Relaxed surfaces of WRe2CoFe2P3 (Pnma)

Miller indices refer to the conventional cell with roughly a = 5.7 Å, b = 11.2 Å, c = 6.6 Å. A slab's termination, or an adsorbate's site, needn't be the most stable one. Unless it was free, the lattice is the bulk crystal's, which may come from another functional.

A (110) slab (12 Co, 24 Fe, 36 P, 24 Re and 12 W atoms, net moment 15.9 μB), relaxed in r2SCAN with the first 49 atoms held:
108
Lattice="6.5606 0 0 0 12.6205 0 0 0 30.3524" pbc="T T F"
P 5.751 7.742 11.776
Re 4.365 5.573 11.927
Co 6.091 3.45 11.96
Fe 2.85 1.188 12.247
Re 1.085 11.692 12.302
P 2.501 9.498 12.474
P 4.06 3.122 12.603
Re 5.476 0.928 12.775
Fe 3.71 11.432 12.83
Re 2.195 7.047 13.15
Co 0.47 9.171 13.117
P 0.809 4.878 13.301
P 5.751 11.096 13.483
Fe 6.131 6.774 13.671
W 4.386 8.89 13.668
W 1.105 2.431 13.96
Fe 2.85 4.547 13.958
P 2.471 0.225 14.145
P 4.089 6.443 14.327
Co 3.75 2.15 14.512
Re 5.476 4.274 14.479
Fe 0.43 12.509 14.799
Re 2.195 10.393 14.854
P 0.78 8.199 15.026
P 5.781 1.823 15.155
Re 4.365 12.249 15.327
Fe 6.131 10.133 15.381
Re 1.085 5.748 15.702
Co 2.81 7.871 15.669
P 2.471 3.579 15.853
P 4.089 9.796 16.035
Fe 3.71 5.474 16.223
W 5.455 7.59 16.22
W 2.175 1.131 16.512
Fe 0.43 3.248 16.51
P 0.809 11.546 16.697
P 5.751 5.143 16.879
Re 4.365 2.974 17.031
Co 6.091 0.85 17.064
Re 1.085 9.093 17.406
Fe 2.85 11.21 17.351
P 2.501 6.899 17.577
P 4.06 0.523 17.707
Fe 3.71 8.833 17.933
Re 5.476 10.949 17.879
Co 0.47 6.572 18.22
Re 2.195 4.448 18.254
P 0.809 2.279 18.405
P 5.751 8.497 18.587
P 2.407 11.928 7.342
Fe 3.49 1.265 7.865
Co 0.301 11.778 8.076
P 0.769 7.525 8.2
P 5.705 1.058 8.293
Re 2.011 9.724 8.267
Fe 6.063 9.41 8.52
W 4.393 11.445 8.656
Fe 2.916 7.098 8.808
P 2.457 3.034 8.877
W 1.2 5.149 8.991
P 4.026 8.987 9.156
Co 3.719 4.836 9.466
Re 5.428 6.84 9.475
Fe 0.341 2.509 9.626
Re 2.141 0.358 9.774
P 0.788 10.864 9.938
P 5.738 4.409 9.952
Re 4.351 2.22 10.209
Fe 6.112 0.125 10.308
Re 1.119 8.34 10.593
Co 2.823 10.464 10.598
P 2.484 6.213 10.779
P 4.059 12.409 10.936
W 5.449 10.171 11.087
Fe 3.698 8.086 11.159
W 2.157 3.721 11.342
Fe 0.417 5.819 11.407
P 0.806 1.55 11.561
Fe 6.112 4.199 18.783
W 4.385 6.323 18.875
Fe 2.851 1.934 19.057
W 1.109 12.445 19.13
P 2.515 10.215 19.248
P 4.092 3.869 19.474
Re 5.433 1.679 19.588
Co 3.743 12.134 19.59
Fe 0.511 9.831 19.956
Re 2.359 7.757 20.114
P 0.818 5.516 20.151
P 5.784 11.705 20.289
Fe 6.202 7.525 20.377
Re 4.45 9.541 20.453
Re 1.136 3.155 20.72
Co 2.843 5.269 20.754
P 2.543 1.008 21.057
Fe 3.68 2.929 21.368
W 5.367 5.249 21.393
W 2.136 11.125 21.532
Fe 0.487 0.566 21.682
Re 4.553 0.23 21.921
P 5.786 2.497 21.953
Co 6.259 10.671 22.183
Re 1.119 6.792 22.254
Fe 2.846 8.691 22.32
P 3.517 6.465 22.492
Re 5.353 8.002 22.47
P 4.139 10.563 22.805
P 0.807 9.013 23.225

A (110) slab (12 Co, 24 Fe, 36 P, 24 Re and 12 W atoms, net moment 16.2 μB), relaxed in r2SCAN:
108
Lattice="6.5606 0 0 0 12.6205 0 0 0 30.5242" pbc="T T F"
P 0.867 10.595 7.344
Re 1.87 0.132 7.678
Fe 6.135 12.489 8.121
Co 2.94 10.447 8.296
P 2.497 6.251 8.351
Re 1.217 8.431 8.448
P 4.006 12.377 8.467
Fe 3.761 8.113 8.681
W 5.47 10.124 8.812
P 0.806 1.835 8.913
Fe 0.349 5.798 8.964
W 2.072 3.889 9.151
P 5.785 7.669 9.345
Co 6.122 3.561 9.649
Re 4.392 5.553 9.643
Fe 2.891 1.225 9.83
Re 1.176 11.653 9.969
P 4.103 3.115 10.1
P 2.497 9.521 10.147
Re 5.553 0.961 10.309
Fe 3.763 11.439 10.486
Re 2.144 7.043 10.758
Co 0.45 9.158 10.793
P 0.767 4.908 10.972
P 5.777 11.106 11.116
Fe 6.135 6.776 11.348
W 4.403 8.864 11.285
W 1.111 2.425 11.497
Fe 2.845 4.523 11.574
P 2.491 0.254 11.739
P 4.065 6.425 11.923
Co 3.757 2.162 12.103
Re 5.436 4.26 12.123
Fe 0.44 12.528 12.403
Re 2.211 10.401 12.474
P 0.768 8.191 12.684
P 5.777 1.817 12.752
Fe 6.133 10.129 13.007
Re 4.369 12.253 12.952
Re 1.079 5.742 13.334
Co 2.804 7.869 13.3
P 2.467 3.566 13.457
P 4.098 9.786 13.66
Fe 3.697 5.48 13.843
W 5.43 7.577 13.87
W 2.178 1.136 14.115
Fe 0.431 3.23 14.118
P 0.812 11.553 14.304
P 5.742 5.135 14.508
Re 4.363 2.98 14.639
Co 6.096 0.859 14.673
Re 1.082 9.09 15.037
Fe 2.857 11.21 14.956
P 2.497 6.895 15.205
P 4.064 0.527 15.319
Re 5.478 10.953 15.488
Fe 3.703 8.833 15.568
Re 2.197 4.442 15.885
Co 0.464 6.563 15.851
P 0.818 2.288 16.016
P 5.749 8.49 16.22
Fe 6.129 4.192 16.406
W 4.382 6.286 16.409
Fe 2.863 1.942 16.681
W 1.131 12.465 16.654
P 2.463 10.257 16.864
P 4.093 3.856 17.067
Re 5.481 1.68 17.19
Co 3.757 12.174 17.224
Fe 0.427 9.913 17.517
Re 2.191 7.79 17.573
P 0.784 5.605 17.772
P 5.793 11.852 17.84
Fe 6.121 7.515 18.121
Re 4.35 9.641 18.05
Re 1.125 3.162 18.401
Co 2.804 5.26 18.422
P 2.495 0.997 18.601
P 4.069 7.168 18.785
Fe 3.715 2.899 18.95
W 5.449 4.998 19.028
Fe 0.426 0.646 19.176
W 2.158 11.179 19.239
P 0.783 8.937 19.409
P 5.794 2.514 19.552
Co 6.111 10.885 19.732
Re 4.416 0.379 19.766
Fe 2.797 8.604 20.038
Re 1.008 6.461 20.215
P 2.458 4.307 20.424
P 4.064 10.522 20.377
Re 5.385 8.389 20.555
Fe 3.669 6.197 20.694
Re 2.169 1.87 20.881
Co 0.439 3.861 20.876
P 0.776 12.374 21.179
W 4.489 3.533 21.373
Fe 6.211 1.624 21.56
P 5.755 5.587 21.611
W 1.091 9.918 21.712
Fe 2.8 11.93 21.843
P 2.554 7.666 22.057
Re 5.344 11.612 22.076
P 4.064 1.171 22.173
Co 3.62 9.595 22.228
Fe 0.426 7.554 22.404
Re 4.691 7.291 22.846
P 5.694 9.448 23.18

A (120) slab (12 Co, 24 Fe, 36 P, 24 Re and 12 W atoms, net moment 24.3 μB), relaxed in r2SCAN:
108
Lattice="6.5606 0 0 0 16.0527 0 0 0 26.5741" pbc="T T F"
P 5.347 13.437 6.959
P 0.76 0.839 7.49
P 4.343 9.155 7.617
Fe 0.357 11.831 7.563
W 0.931 14.37 7.74
Co 3.44 13.82 7.832
Fe 2.873 0.163 7.901
P 2.404 5.328 8.221
Re 4.376 11.462 8.154
Re 2.032 2.783 8.327
Fe 6.032 2.387 8.442
Re 5.371 15.501 8.492
P 0.865 9.906 8.715
Co 0.338 4.755 8.793
P 4.02 1.776 8.949
Fe 3.787 7.13 8.864
Re 1.236 7.38 8.969
W 4.38 4.269 9.229
W 2.152 12.125 9.295
Fe 2.939 9.477 9.378
P 5.777 6.446 9.601
P 2.549 14.683 9.618
Re 5.502 8.989 9.756
Co 6.156 11.653 9.89
Re 1.098 0.672 10.004
Fe 0.455 14.104 10.083
P 0.764 3.246 10.257
P 4.136 11.114 10.439
Fe 3.692 0.262 10.546
Re 4.441 13.663 10.462
Co 2.811 2.672 10.773
Re 2.079 5.336 10.751
P 2.462 7.922 10.873
P 5.749 15.762 10.972
W 5.432 2.238 11.116
Fe 6.072 4.926 11.216
W 1.11 10.035 11.324
Fe 0.39 7.339 11.411
P 0.798 12.565 11.553
P 4.027 4.403 11.69
Re 4.34 6.947 11.739
Co 3.763 9.582 11.874
Fe 2.855 12.016 12.025
Re 2.212 14.66 12.081
P 2.497 1.148 12.28
P 5.789 9.057 12.345
Re 5.469 11.607 12.512
Fe 6.136 14.254 12.52
Co 0.466 0.637 12.705
Re 1.08 3.311 12.736
P 0.792 5.844 12.91
P 4.099 13.7 13.013
W 4.399 0.178 13.193
Fe 3.716 2.869 13.19
Fe 2.845 5.304 13.385
W 2.162 7.996 13.381
P 2.462 10.527 13.561
P 5.768 2.33 13.664
Re 5.481 4.863 13.838
Co 6.095 7.537 13.869
Fe 0.425 9.973 14.054
Re 1.092 12.619 14.062
P 0.771 15.169 14.229
P 4.064 7.025 14.294
Re 4.349 9.566 14.493
Fe 3.706 12.211 14.549
Co 2.797 14.644 14.7
Re 2.22 1.227 14.835
P 2.534 3.771 14.884
P 5.763 11.662 15.021
Fe 6.171 0.835 15.164
W 5.45 14.191 15.25
Fe 0.488 3.248 15.358
W 1.128 5.936 15.458
P 0.812 8.464 15.602
P 4.098 0.252 15.701
Re 4.481 2.838 15.823
Co 3.75 5.501 15.801
Fe 2.869 7.912 16.028
Re 2.119 10.564 16.112
P 2.425 13.113 16.135
P 5.797 4.928 16.317
Fe 6.106 10.123 16.491
Re 5.463 7.502 16.571
Co 0.404 12.573 16.684
Re 1.059 15.237 16.818
P 0.784 1.728 16.973
P 4.011 9.544 16.956
Fe 3.621 14.749 17.196
W 2.18 3.905 17.345
W 4.409 12.102 17.279
Re 5.325 0.794 17.605
P 2.541 6.398 17.625
Fe 2.773 1.043 17.71
Co 6.223 3.419 17.781
P 5.695 14.321 17.859
Fe 0.528 5.787 18.132
Re 1.19 8.725 18.082
Re 4.529 5.391 18.247
P 4.157 2.846 18.353
Re 2.185 12.765 18.42
Fe 3.688 8.011 18.673
Co 3.121 10.407 18.742
W 5.629 9.857 18.834
Fe 6.204 12.396 19.011
P 2.218 15.072 18.957
P 5.801 7.335 19.085
P 1.213 10.789 19.616

A (011) slab (8 Co, 16 Fe, 24 P, 16 Re and 8 W atoms, net moment 22 μB), relaxed in r2SCAN:
72
Lattice="5.7274 0 0 0 13.0198 0 0 0 25.141" pbc="T T F"
P 1.349 0.011 7.509
Fe 0.933 2.378 7.532
P 1.514 6.521 7.509
Fe 1.931 8.888 7.532
Re 2.714 4.301 7.743
Re 0.149 10.811 7.743
P 4.435 2.68 7.827
P 4.156 9.189 7.827
Co 4.926 0.381 7.92
Co 3.665 6.891 7.92
Re 5.606 4.954 8.345
Re 2.985 11.464 8.345
W 2.719 1.365 9.147
W 0.144 7.875 9.147
P 1.502 3.588 9.57
P 1.361 10.098 9.57
Fe 2.065 5.906 9.675
Fe 0.799 12.416 9.675
Fe 3.715 3.83 9.943
P 4.214 6.057 9.92
Fe 4.876 10.34 9.943
P 4.377 12.566 9.92
W 5.563 1.857 10.086
W 3.028 8.367 10.086
Re 0.213 4.615 11.175
Re 2.65 11.125 11.175
P 1.537 0.407 11.401
P 1.327 6.916 11.401
Co 2.068 2.632 11.55
Co 0.796 9.142 11.55
Fe 3.661 0.585 11.691
Fe 4.93 7.095 11.691
P 4.227 2.8 11.866
P 4.364 9.31 11.866
Re 3.055 5.143 12.134
Re 5.536 11.653 12.134
Re 0.191 1.367 13.007
Re 2.673 7.877 13.007
P 1.363 3.71 13.275
P 1.5 10.22 13.275
Fe 0.798 5.925 13.45
Fe 2.066 12.435 13.45
Co 4.932 3.878 13.591
Co 3.659 10.388 13.591
P 4.4 6.103 13.74
P 4.191 12.613 13.74
Re 3.077 1.895 13.966
Re 5.514 8.405 13.966
W 2.699 4.653 15.055
W 0.164 11.163 15.055
P 1.35 0.453 15.221
Fe 0.852 2.68 15.198
P 1.513 6.963 15.221
Fe 2.012 9.19 15.198
Fe 4.928 0.604 15.466
Fe 3.663 7.114 15.466
P 4.366 2.921 15.571
P 4.225 9.431 15.571
W 5.583 5.145 15.994
W 3.008 11.655 15.994
Re 2.742 1.556 16.796
Re 0.122 8.066 16.796
Co 2.062 6.129 17.221
Co 0.801 12.639 17.221
P 1.572 3.83 17.314
P 1.292 10.34 17.314
Re 5.578 2.209 17.398
Re 3.013 8.719 17.398
Fe 3.797 4.132 17.609
P 4.213 6.499 17.632
Fe 4.795 10.642 17.609
P 4.378 13.009 17.632

A (121) slab (12 Co, 24 Fe, 36 P, 24 Re and 12 W atoms, net moment 30.7 μB), relaxed in r2SCAN:
108
Lattice="8.7089 0 0 -1.1756 14.1752 0 0 0 24.7339" pbc="T T F"
P 6.554 12.526 7.308
Fe 0.883 2.948 7.388
Fe 6.398 5.58 7.476
P 5.722 7.81 7.566
P -0.159 4.939 7.768
P 0.439 9.646 7.795
Fe -0.036 11.926 7.871
W 0.315 0.497 7.975
Re 6.7 10.02 7.974
W -0.583 7.413 8.108
Re 7.122 2.732 8.227
Co 6.481 0.06 8.267
Fe 4.634 11.562 8.288
P 5.163 3.97 8.538
P 2.702 6.531 8.589
P 2.354 1.706 8.704
Co 1.508 13.695 8.723
Re 2.891 4.045 8.941
Re 4.18 9.146 8.964
Re 2.145 10.878 9.083
P 3.544 13.294 9.145
Re 4.649 1.642 9.171
Co 4.72 6.094 9.158
Fe 1.55 8.249 9.326
Co 0.953 5.666 9.657
Re 0.415 3.076 9.829
Fe 6.483 7.916 9.829
W 6.749 12.479 9.847
P 7.672 0.944 9.879
W 7.133 5.1 9.978
P 6.001 10.141 10.126
P 0.442 12.42 10.109
Re -0.369 9.94 10.199
Fe 1.037 0.443 10.369
P -0.168 7.385 10.536
Fe 6.541 2.609 10.712
Fe 6.022 0.027 10.848
P 2.716 9.408 10.918
W 4.116 11.588 10.925
Fe 2.738 2.284 11.003
Re 2.991 6.841 11.109
W 4.571 4.298 11.22
P 2.156 4.498 11.151
P 5.323 6.725 11.232
Re 2.262 13.801 11.295
Fe 4.765 8.946 11.514
Co 1.506 11.201 11.588
P 4.738 1.777 11.657
P 7.712 3.855 12.031
Fe 1.089 8.576 12.022
Co 6.544 10.836 12.126
Re 8.009 1.243 12.349
Re 0.334 5.938 12.272
P 5.913 13.019 12.277
Re -0.476 12.932 12.385
P 1.62 1.156 12.457
Re 7.2 8.238 12.462
Co 0.989 3.34 12.608
Fe 6.444 5.599 12.712
P -0.179 10.32 12.702
Co 6.027 2.974 13.145
P 2.795 12.398 13.077
Fe 2.769 5.229 13.22
Re 5.271 0.374 13.439
P 2.21 7.451 13.502
W 2.963 9.877 13.514
Re 4.542 7.334 13.625
P 5.377 9.678 13.583
Fe 4.795 11.891 13.731
W 3.417 2.587 13.809
P 4.817 4.767 13.816
Fe 1.511 14.148 13.886
Fe 0.992 11.566 14.022
P 7.701 6.79 14.198
Fe 6.496 13.732 14.365
Re 7.902 4.235 14.535
P 7.091 1.755 14.624
P 1.532 4.035 14.607
W 0.4 9.075 14.756
W 0.784 1.696 14.887
Fe 1.05 6.259 14.905
Re 7.118 11.099 14.904
P -0.139 13.231 14.855
Co 6.58 8.509 15.077
Fe 5.984 5.926 15.407
P 3.99 0.881 15.589
Co 2.813 8.081 15.576
Re 2.884 12.533 15.562
Re 5.388 3.298 15.651
Re 3.353 5.029 15.77
Re 4.642 10.13 15.793
Co 6.025 0.48 16.011
P 5.179 12.469 16.03
P 4.831 7.644 16.145
P 2.37 10.205 16.196
Fe 2.899 2.613 16.446
Re 0.411 11.443 16.507
Co 1.053 14.115 16.467
W 8.116 6.763 16.626
Re 0.834 4.155 16.76
W 7.218 13.678 16.759
Fe 7.569 2.249 16.863
P 7.095 4.529 16.939
P 7.692 9.236 16.966
P 1.811 6.365 17.168
Fe 1.135 8.595 17.258
Fe 6.65 11.227 17.346
P 0.979 1.649 17.426

A (101) slab (12 Co, 24 Fe, 36 P, 24 Re and 12 W atoms, net moment 28.3 μB), relaxed in r2SCAN:
108
Lattice="8.7089 0 0 0 11.2461 0 0 0 28.3216" pbc="T T F"
P 1.451 1.038 7.287
P 1.451 4.585 7.287
Fe 7.949 0.837 8.089
Fe 7.949 4.786 8.089
P 0.007 8.435 8.053
Co 4.837 2.812 8.193
Fe 0.982 6.454 8.506
Fe 0.982 10.415 8.506
Co 0.849 2.812 8.562
P 5.425 0.77 8.999
Re 2.977 0.984 9.041
Re 2.977 4.639 9.041
P 5.425 4.853 8.999
W 2.632 8.435 9.064
P 5.117 8.435 9.162
W 7.085 2.812 9.337
Re 7.061 6.851 9.341
Re 7.061 10.018 9.341
P 2.098 2.812 10.323
Re 0.265 0.899 10.391
Re 0.265 4.724 10.391
P 2.213 6.474 10.434
P 2.213 10.395 10.434
W 0.366 8.435 10.5
W 4.517 2.812 10.665
Re 4.514 6.584 10.711
Re 4.514 10.285 10.711
Fe 6.396 0.866 11.085
Fe 6.396 4.757 11.085
Co 6.353 8.435 11.263
P 7.682 6.567 11.549
P 7.682 10.302 11.549
P 7.718 2.812 11.571
Fe 2.743 0.938 11.685
Fe 2.743 4.685 11.685
Co 2.763 8.435 11.72
Co 1.039 2.812 12.245
Fe 1.024 6.575 12.28
Fe 1.024 10.294 12.28
P 4.759 0.948 12.484
P 4.759 4.675 12.484
P 4.721 8.435 12.576
Co 6.069 2.812 12.937
Fe 6.031 6.543 12.928
Fe 6.031 10.326 12.928
Re 8.029 0.93 13.266
Re 8.029 4.693 13.266
W 7.963 8.435 13.353
P 1.617 0.922 13.506
W 3.419 2.812 13.511
P 1.617 4.701 13.506
P 1.576 8.435 13.522
Re 3.398 6.547 13.567
Re 3.398 10.322 13.567
Re 5.31 0.924 14.755
P 7.133 2.812 14.799
Re 5.31 4.699 14.755
P 7.092 6.545 14.816
W 5.29 8.435 14.81
P 7.092 10.324 14.816
W 0.746 2.812 14.968
Re 0.68 6.553 15.055
Re 0.68 10.316 15.055
Fe 2.678 0.92 15.393
Fe 2.678 4.703 15.393
Co 2.64 8.435 15.384
P 3.988 2.812 15.745
P 3.95 6.571 15.837
P 3.95 10.298 15.837
Fe 7.685 0.952 16.041
Fe 7.685 4.671 16.041
Co 7.67 8.435 16.077
Co 5.946 2.812 16.601
Fe 5.966 6.561 16.637
Fe 5.966 10.308 16.637
P 1.027 0.944 16.773
P 1.027 4.679 16.773
P 0.991 8.435 16.751
Co 2.356 2.812 17.059
Fe 2.313 6.489 17.236
Fe 2.313 10.38 17.236
Re 4.195 0.961 17.61
Re 4.195 4.662 17.61
W 4.192 8.435 17.656
W 8.343 2.812 17.822
P 6.496 0.851 17.888
P 6.496 4.772 17.888
Re 8.444 6.522 17.931
Re 8.444 10.347 17.931
P 6.611 8.435 17.998
Re 1.648 1.228 18.98
Re 1.648 4.395 18.98
W 1.624 8.435 18.984
P 3.592 2.812 19.159
W 6.077 2.812 19.258
P 3.284 6.393 19.323
Re 5.732 6.607 19.281
Re 5.732 10.262 19.281
P 3.284 10.476 19.323
Fe 7.727 0.831 19.816
Fe 7.727 4.792 19.816
Co 7.86 8.435 19.759
Co 3.872 8.435 20.129
Fe 0.76 6.46 20.232
Fe 0.76 10.409 20.232
P 8.702 2.812 20.269
P 7.258 6.661 21.035
P 7.258 10.208 21.035

A (100) slab (8 Co, 16 Fe, 24 P, 16 Re and 8 W atoms, net moment 18 μB), relaxed in r2SCAN:
72
Lattice="6.5606 0 0 0 11.2461 0 0 0 25.8673" pbc="T T F"
P 0.644 8.435 6.374
W 2.084 2.812 7.752
Re 1.926 7.007 7.8
Re 1.926 9.862 7.8
Fe 6.105 7.088 8.039
Fe 6.105 9.781 8.039
Co 6.29 2.812 8.092
P 0.743 0.747 8.204
P 0.743 4.876 8.204
P 4.267 2.812 8.615
P 4.062 6.579 8.709
P 4.062 10.291 8.709
Fe 2.858 0.894 9.158
Fe 2.858 4.729 9.158
Co 2.957 8.435 9.485
Re 5.53 0.855 9.757
Re 5.53 4.768 9.757
W 5.457 8.435 10.014
W 1.134 2.812 10.178
Re 1.08 6.68 10.288
Re 1.08 10.189 10.288
Co 3.767 2.812 10.802
Fe 3.731 6.534 10.927
Fe 3.731 10.335 10.927
P 2.481 0.914 11.336
P 2.481 4.709 11.336
P 5.754 2.812 11.504
P 2.506 8.435 11.53
P 5.74 6.54 11.674
P 5.74 10.329 11.674
Fe 0.43 0.901 12.062
Fe 0.43 4.722 12.062
Co 0.448 8.435 12.231
Re 4.365 0.935 12.735
Re 4.365 4.688 12.735
W 4.407 8.435 12.861
W 2.154 2.812 13.006
Re 2.195 6.558 13.132
Re 2.195 10.311 13.132
Co 6.112 2.812 13.637
Fe 6.131 6.524 13.806
Fe 6.131 10.345 13.806
P 0.82 0.917 14.193
P 0.82 4.706 14.193
P 4.055 2.812 14.337
P 0.807 8.435 14.363
P 4.079 6.537 14.531
P 4.079 10.332 14.531
Fe 2.83 0.911 14.941
Fe 2.83 4.712 14.941
Co 2.794 8.435 15.065
Re 5.48 1.057 15.579
Re 5.48 4.566 15.579
W 5.427 8.435 15.689
W 1.104 2.812 15.854
Re 1.03 6.478 16.11
Re 1.03 10.391 16.11
Co 3.603 2.812 16.382
Fe 3.703 6.517 16.71
Fe 3.703 10.352 16.71
P 2.498 0.956 17.158
P 2.498 4.668 17.158
P 2.294 8.435 17.252
P 5.818 6.37 17.663
P 5.818 10.499 17.663
Fe 0.455 1.465 17.829
Fe 0.455 4.158 17.829
Co 0.27 8.435 17.776
Re 4.635 1.384 18.067
Re 4.635 4.239 18.067
W 4.476 8.435 18.116
P 5.916 2.812 19.493

A (021) slab (12 Co, 24 Fe, 36 P, 24 Re and 12 W atoms, net moment 21.8 μB), relaxed in r2SCAN with the first 40 atoms held:
108
Lattice="5.7274 0 0 0 17.2812 0 0 0 27.8761" pbc="T T F"
P 1.534 7.421 11.639
Co 0.783 13.318 11.766
Fe 3.662 7.711 11.884
P 4.368 13.553 11.967
Re 3.074 2.275 12.179
W 2.7 5.16 12.179
P 1.33 11.122 12.362
Fe 2.065 17.005 12.443
Fe 4.929 11.408 12.611
P 4.193 0.009 12.693
W 5.564 5.972 12.875
Re 0.21 8.856 12.875
P 1.505 14.86 13.087
Fe 0.799 3.42 13.171
Co 3.647 15.095 13.289
P 4.398 3.71 13.415
Re 3.074 9.699 13.598
Re 2.653 12.563 13.591
P 1.33 1.271 13.774
Co 2.081 7.168 13.901
Fe 4.929 1.561 14.018
P 4.223 7.403 14.102
Re 5.517 13.406 14.314
W 0.164 16.291 14.314
P 1.534 4.972 14.497
Fe 0.799 10.855 14.578
Fe 3.662 5.258 14.746
P 4.398 11.141 14.827
Re 2.653 2.706 15.01
W 3.028 17.103 15.01
P 1.359 8.71 15.222
Fe 2.065 14.551 15.306
Co 4.945 8.945 15.424
P 4.193 14.841 15.55
Re 5.517 3.55 15.733
Re 0.21 6.413 15.726
P 1.534 12.402 15.909
Co 0.783 1.018 16.035
P 4.368 1.253 16.237
Fe 3.662 12.692 16.153
P 1.537 2.237 7.425
Fe 3.83 2.48 7.598
P 1.51 5.991 8.134
W 2.677 17.244 8.062
Re 2.973 14.584 8.162
Fe 4.93 6.207 8.262
Fe 2.004 11.798 8.253
P 4.2 12.272 8.372
W 5.659 0.881 8.613
Re 0.23 3.845 8.672
P 1.507 9.599 8.779
Co 3.676 10.027 9.035
Fe 0.92 15.747 9.005
P 4.536 16.002 9.059
Re 3.124 4.679 9.329
Re 2.758 7.581 9.383
P 1.274 13.595 9.45
Co 2.112 2.141 9.679
P 4.248 2.432 9.823
Fe 4.897 13.847 9.856
Re 5.52 8.407 10.031
W 0.135 11.31 9.954
P 1.568 0.003 10.307
Fe 0.81 5.854 10.322
Fe 3.69 0.272 10.456
P 4.422 6.159 10.576
W 2.984 12.093 10.629
Re 2.65 14.994 10.811
P 1.364 3.717 10.915
Fe 2.048 9.575 11.043
Co 4.964 3.966 11.184
P 4.179 9.865 11.257
Re 0.184 1.446 11.452
Re 5.507 15.841 11.466
Re 3.039 7.24 16.418
W 2.686 10.16 16.46
P 1.311 16.115 16.625
Fe 2.069 4.707 16.744
Fe 4.899 16.377 16.89
P 4.189 4.987 16.967
Re 0.234 13.85 17.15
W 5.562 10.998 17.173
P 1.492 2.553 17.366
Fe 0.808 8.415 17.426
Co 3.632 2.826 17.525
P 4.384 8.68 17.589
Re 2.628 0.301 17.892
Re 2.929 14.666 17.877
P 1.344 6.279 18.064
Co 2.042 12.174 18.099
Fe 4.937 6.564 18.207
Re 5.52 1.107 18.517
P 4.078 12.554 18.523
W 0.15 4.059 18.646
P 1.66 9.91 18.891
Fe 3.753 10.255 18.934
Fe 0.829 16.063 18.977
P 4.234 16.287 19.107
Re 2.764 7.78 19.226
W 3.04 4.804 19.281
P 1.298 13.737 19.51
Fe 1.928 2.445 19.642
Re 0.084 11.445 19.64
Co 4.938 14.224 19.606
P 4.228 2.639 19.771
Re 5.48 8.687 19.754
Co 0.861 6.195 20.236
P 4.402 6.504 20.439

A (111) slab (12 Co, 24 Fe, 36 P, 24 Re and 12 W atoms, net moment 20.3 μB), relaxed in r2SCAN with the first 42 atoms held:
108
Lattice="8.7089 0 0 3.7667 12.0453 0 0 0 27.8026" pbc="T T F"
P 5.385 6.151 11.644
Fe 9.803 8.117 11.703
P 7.722 0.073 11.788
P 8.523 10.01 12.03
Fe 6.439 1.955 12.066
P 2.19 3.948 12.132
W 4.492 3.866 12.346
Re 7.165 7.867 12.376
Fe 4.801 11.839 12.525
Fe 2.733 1.752 12.594
Re 9.077 5.724 12.743
W 3.042 9.725 12.773
P 5.343 9.643 12.987
P 7.719 3.581 13.089
Fe 9.803 11.636 13.053
P 4.754 1.473 13.331
Fe 6.439 5.474 13.416
P 10.857 7.44 13.475
Re 4.446 7.355 13.708
Re 7.165 11.372 13.721
Co 9.723 3.297 13.829
Fe 2.733 5.272 13.944
Re 8.03 1.185 14.094
W 9.062 9.204 14.13
P 1.618 1.091 14.325
Co 6.077 3.076 14.406
P 7.722 7.059 14.468
P 4.754 4.986 14.679
Co 6.399 8.97 14.742
P 10.857 10.954 14.823
W 3.414 2.841 15.017
Re 4.446 10.861 15.053
Fe 9.743 6.774 15.203
Co 2.752 8.748 15.319
Re 5.31 0.674 15.427
Re 8.03 4.69 15.439
P 1.618 4.605 15.673
Fe 6.036 6.571 15.731
P 7.722 10.573 15.816
Fe 2.672 0.409 16.094
P 4.757 8.464 16.058
P 7.132 2.403 16.16
P 2.798 1.704 7.71
P 2.048 5.701 7.76
Re 3.801 4.048 7.937
Fe 1.396 3.511 8.007
P 5.868 5.459 8.061
Fe 4.836 1.31 8.489
Fe 6.36 3.276 8.463
W 8.323 5.34 8.529
Re 3.964 6.866 8.873
P 9.129 11.144 8.945
W 6.66 11.176 8.901
Fe 0.994 1.024 8.987
P 5.578 8.891 9.003
P 8.383 2.881 9.208
Fe 10.209 7.078 9.408
Re 7.147 0.764 9.691
Fe 6.469 6.842 9.84
Re 7.928 8.928 9.812
Re 3.025 2.777 10.03
Co 4.83 4.785 9.997
W 4.164 10.801 10.134
P 5.364 2.603 10.316
P 2.765 8.693 10.301
Co 9.861 4.609 10.378
P 8.507 6.573 10.649
Co 10.195 10.475 10.743
P 2.177 0.494 10.806
W 7.225 4.372 10.935
Re 4.499 0.317 10.985
Fe 4.808 8.339 11.081
Re 9.083 2.213 11.371
Re 3.06 6.246 11.389
Co 6.504 10.349 11.355
W 0.799 2.303 16.373
Re 3.406 6.33 16.424
Fe 9.766 10.282 16.495
Fe 7.716 0.224 16.695
Re 5.286 4.173 16.79
W 7.958 8.233 16.81
P 10.311 8.079 17.009
Fe 6.008 10.106 17.093
P 4.044 1.962 17.209
Fe 2.513 3.944 17.52
P 7.124 6.005 17.511
P 4.788 11.925 17.553
Fe 7.652 3.834 17.743
Re 9.472 5.857 17.743
Re 3.413 9.796 17.672
Co 6.112 1.698 17.985
Re 8.029 11.617 17.989
W 5.364 7.767 18.19
Co 2.328 1.443 18.394
P 10.297 11.487 18.416
P 4.093 5.661 18.603
Co 2.769 7.511 18.731
W 8.633 1.931 18.901
Re 9.571 9.279 18.907
P 7.181 9.405 18.942
Re 4.263 3.259 19.219
Fe 6.152 5.245 19.339
Co 7.715 7.199 19.329
P 6.534 3.06 19.797
Re 8.72 4.307 19.811
Fe 2.342 5.136 19.821
P 2.029 2.904 19.998
P 9.76 6.951 20.019
